Relaxed structures from a DFT study of Sn at the coincidence interface of Cu(111) with β-Si3N4(0001)

They can include metastable forms and reference structures, such as a clean host or a free molecule. Learned potentials proposed many of the starting structures, and made any amorphous part.

A slab (Cu60N32Si24Sn), relaxed in r2SCAN with the first 23 atoms held:
117
Lattice="7.5849 0 0 -3.7924 6.5687 0 0 0 37.65" pbc="T T F"
N 2.398 0.211 15.464
N 6.218 1.977 15.464
Si 0.215 2.674 15.516
N 0.006 4.386 15.549
N 2.779 4.402 15.464
Si -1.581 5.061 15.516
Si 1.384 5.423 15.516
Si 2.376 1.151 16.909
Si 5.415 1.488 16.909
N 1.024 2.183 16.947
N 3.798 2.197 16.91
Si 3.604 3.951 16.909
N -2.411 4.607 16.947
N 1.406 6.37 16.947
Cu 0.073 2.856 18.585
Cu -1.353 5.094 18.585
Cu 1.298 5.21 18.585
Cu 3.698 0.677 18.944
Cu 5.165 2.87 18.944
Cu 2.532 3.043 18.944
Cu 1.276 0.68 18.962
Cu 6.373 0.77 18.962
Cu 3.747 5.14 18.962
Sn 4.427 3.288 5.336
N 0.011 4.354 6.476
Si -1.719 5.136 6.648
N 2.338 0.195 6.699
N 6.092 2.007 6.691
N 2.836 4.36 6.761
Si -0.046 2.727 6.954
Si 1.419 5.133 6.989
Si 2.369 1.109 8.072
Si 5.336 1.477 8.141
N 3.761 2.183 8.105
N 0.97 2.195 8.197
Si 3.624 3.913 8.226
N -2.379 4.572 8.233
N 1.374 6.309 8.21
N 2.371 0.243 9.632
N 6.184 1.911 9.633
N -0.001 4.368 9.63
Si 0.169 2.643 9.686
N 2.796 4.401 9.682
Si -1.588 5.092 9.651
Si 1.385 5.394 9.71
Si 2.406 1.163 11.089
Si 5.368 1.506 11.107
N 0.997 2.173 11.12
N 3.791 2.197 11.102
Si 3.609 3.912 11.127
N -2.397 4.617 11.122
N 1.393 6.353 11.135
N 2.39 0.226 12.559
N 6.205 1.958 12.561
Si 0.2 2.666 12.583
N 0.005 4.381 12.582
N 2.795 4.404 12.575
Si -1.579 5.073 12.579
Si 1.387 5.41 12.595
Si 2.408 1.167 14.015
Si 5.381 1.508 14.02
N 1.007 2.182 14.033
N 3.797 2.197 14.04
Si 3.606 3.913 14.025
N -2.4 4.617 14.034
N 1.407 6.357 14.038
Cu 0.005 4.387 20.654
Cu -1.215 2.215 20.94
Cu 1.266 2.21 20.926
Cu -2.512 4.383 20.926
Cu 2.494 4.416 20.94
Cu -1.267 6.528 20.94
Cu 1.258 6.567 20.927
Cu 0.004 0.008 20.981
Cu 3.797 2.197 20.958
Cu 0.001 1.477 23.006
Cu 2.521 1.46 22.987
Cu 5.066 1.471 22.989
Cu -1.251 3.67 22.96
Cu 1.244 3.669 22.956
Cu 3.783 3.669 22.988
Cu -2.528 5.843 23.007
Cu -0.002 5.832 22.959
Cu 2.52 5.85 23.005
Cu 3.791 0.737 25.037
Cu -0.003 2.937 25.05
Cu 2.515 2.93 25.035
Cu 5.053 2.938 25.036
Cu 1.252 5.12 25.049
Cu 1.254 0.742 25.061
Cu 6.318 0.737 25.062
Cu -1.266 5.116 25.051
Cu 3.789 5.125 25.061
Cu 2.519 0.012 27.103
Cu 5.046 0.011 27.11
Cu 7.574 0.013 27.141
Cu -1.273 2.205 27.1
Cu 1.252 2.206 27.111
Cu 3.782 2.202 27.096
Cu -2.535 4.394 27.112
Cu -0.011 4.392 27.124
Cu 2.516 4.394 27.1
Cu 2.497 1.465 29.137
Cu 5.059 1.466 29.137
Cu 3.776 3.684 29.137
Cu -0.016 1.512 29.185
Cu -1.264 3.674 29.186
Cu 1.234 3.676 29.188
Cu -2.512 5.839 29.184
Cu -0.016 5.836 29.186
Cu 2.482 5.834 29.186
Cu 1.247 0.745 31.134
Cu 6.307 0.742 31.135
Cu 3.779 0.787 31.123
Cu 2.553 2.912 31.123
Cu 5.004 2.912 31.122
Cu 3.781 5.126 31.135

A slab (Cu59N32Si24Sn), relaxed in r2SCAN with the first 23 atoms held:
116
Lattice="7.5849 0 0 -3.7924 6.5687 0 0 0 37.65" pbc="T T F"
N 2.398 0.211 15.464
N 6.218 1.977 15.464
Si 0.215 2.674 15.516
N 0.006 4.386 15.549
N 2.779 4.402 15.464
Si -1.581 5.061 15.516
Si 1.384 5.423 15.516
Si 2.376 1.151 16.909
Si 5.415 1.488 16.909
N 1.024 2.183 16.947
N 3.798 2.197 16.91
Si 3.604 3.951 16.909
N -2.411 4.607 16.947
N 1.406 6.37 16.947
Cu 0.073 2.856 18.585
Cu -1.353 5.094 18.585
Cu 1.298 5.21 18.585
Cu 3.698 0.677 18.944
Cu 5.165 2.87 18.944
Cu 2.532 3.043 18.944
Cu 1.276 0.68 18.962
Cu 6.373 0.77 18.962
Cu 3.747 5.14 18.962
N 0.006 4.386 6.496
N 2.367 0.26 6.712
N 6.191 1.925 6.712
N 2.837 4.404 6.712
Si -0.025 2.71 6.966
Si 1.473 5.197 6.966
Si -1.43 5.251 6.966
Si 2.404 1.184 8.116
Si 5.373 1.495 8.116
Si 3.619 3.911 8.116
N 3.798 2.196 8.156
N 1.031 2.269 8.218
N -2.34 4.557 8.218
N 1.327 6.332 8.218
N 2.35 0.248 9.64
N 6.21 1.916 9.64
N 0.006 4.386 9.644
N 2.835 4.425 9.64
Si 0.184 2.659 9.695
Si -1.579 5.095 9.695
Si 1.413 5.404 9.695
Si 2.412 1.17 11.1
Si 5.38 1.509 11.1
N 1.013 2.193 11.131
N 3.798 2.196 11.11
Si 3.603 3.91 11.1
N -2.397 4.611 11.131
N 1.402 6.355 11.131
N 2.387 0.226 12.563
N 6.211 1.96 12.563
Si 0.203 2.672 12.588
N 0.006 4.386 12.588
N 2.797 4.404 12.563
Si -1.577 5.072 12.588
Si 1.392 5.414 12.588
Si 2.41 1.169 14.017
Si 5.383 1.508 14.017
N 1.011 2.185 14.037
N 3.798 2.196 14.043
Si 3.603 3.913 14.017
N -2.403 4.617 14.037
N 1.41 6.357 14.037
Cu 0.001 4.387 20.651
Cu -1.218 2.215 20.94
Cu 1.262 2.211 20.922
Cu -2.515 4.381 20.929
Cu 2.49 4.415 20.94
Cu -1.268 6.526 20.938
Cu 1.256 6.566 20.928
Cu 0.002 0.007 20.982
Cu 3.795 2.197 20.957
Cu -0.004 1.475 23.003
Cu 2.516 1.458 22.978
Cu 5.062 1.47 22.986
Cu -1.256 3.667 22.963
Cu 1.238 3.665 22.958
Cu 3.778 3.666 22.991
Cu -2.531 5.839 23.005
Cu -0.008 5.825 22.961
Cu 2.517 5.847 23.009
Cu 3.779 0.734 25.022
Cu 2.504 2.923 25.033
Cu 5.044 2.934 25.046
Cu 1.245 5.113 25.047
Cu 1.245 0.74 25.051
Cu 6.308 0.741 25.059
Cu -0.013 2.933 25.055
Cu -1.278 5.11 25.055
Cu 3.787 5.121 25.067
Cu 2.496 0.011 27.091
Cu 5.032 0.009 27.082
Cu 7.566 0.017 27.131
Cu -1.271 2.213 27.119
Cu 1.24 2.214 27.125
Cu 3.76 2.193 27.09
Cu -0.006 4.374 27.135
Cu 2.504 4.374 27.097
Cu 5.049 4.386 27.142
Cu 2.463 1.468 29.131
Cu 5.041 1.479 29.122
Cu 3.742 3.653 29.132
Cu -0.058 5.845 29.106
Cu 2.459 5.807 29.111
Cu -0.027 1.524 29.195
Cu -1.235 3.685 29.244
Cu -2.558 5.83 29.195
Cu 1.185 0.712 31.144
Cu 3.711 0.741 31.145
Cu 6.24 0.696 31.134
Cu 2.475 2.861 31.137
Cu 4.963 2.885 31.12
Cu 3.678 5.083 31.136
Sn 0.921 4.897 31.335
